Relaxed structures from a DFT study of the gas-phase ligand exchange Pt(acac)2 + AlH3 → PtH(acac) + AlH2(acac); acac: acetylacetonate

They can include metastable forms and fragments. Learned potentials proposed many of the starting structures.

The products' complex (1 Al, 10 C, 17 H, 4 O and 1 Pt atoms, singlet), relaxed in ωB97X-D3(BJ):
33
pbc="F F F"
Pt 0.898 -0.357 -1.295
C 0.484 0.902 3.428
H 0.053 0.201 4.155
H 1.289 1.483 3.905
H -0.287 1.619 3.107
C 1.032 0.214 2.203
O 1.526 1.02 1.339
C 0.992 -1.18 2.141
H 0.678 -1.665 3.066
C 1.335 -2.087 1.107
C 1.483 -3.545 1.47
H 1.428 -3.721 2.551
H 0.692 -4.119 0.96
H 2.449 -3.904 1.085
O 1.519 -1.865 -0.128
C -3.334 -0.451 -0.351
H -4.165 0.206 -0.639
H -3.216 -0.44 0.744
H -3.567 -1.486 -0.644
C -2.027 -0.046 -0.988
O -1.028 -0.754 -0.646
C -2.002 1.036 -1.888
H -2.947 1.548 -2.069
C -0.89 1.502 -2.605
C -1.052 2.649 -3.57
H -0.715 2.33 -4.568
H -0.397 3.474 -3.252
H -2.089 3.003 -3.627
O 0.308 1.056 -2.551
Al 2.609 0.966 -0.122
H 2.349 -0.178 -1.861
H 2.669 2.431 -0.727
H 3.923 0.157 0.271

The reactants' complex (1 Al, 10 C, 17 H, 4 O and 1 Pt atoms, singlet), relaxed in ωB97X-D3(BJ):
33
pbc="F F F"
Pt -0.106 -0.29 -0.281
C 2.089 0.236 3.352
H 2.461 -0.518 4.057
H 2.88 0.972 3.141
H 1.244 0.785 3.793
C 1.653 -0.387 2.062
O 1.039 0.429 1.232
C 1.908 -1.716 1.792
H 2.453 -2.268 2.558
C 1.634 -2.422 0.582
C 2.272 -3.771 0.381
H 3.296 -3.62 0.001
H 2.344 -4.325 1.327
H 1.706 -4.348 -0.361
O 0.909 -2.015 -0.365
C -2.572 3.127 -0.679
H -2.898 3.199 0.37
H -3.404 3.381 -1.348
H -1.753 3.85 -0.815
C -2.031 1.747 -0.935
O -1.119 1.392 -0.119
C -2.526 0.972 -1.999
H -3.318 1.413 -2.603
C -2.106 -0.32 -2.344
C -2.764 -1.042 -3.491
H -3.19 -1.988 -3.124
H -2 -1.295 -4.241
H -3.554 -0.442 -3.961
O -1.183 -0.999 -1.774
Al 1.559 2.341 0.969
H 3.115 2.213 1.36
H 1.306 2.602 -0.584
H 0.654 3.107 2.047
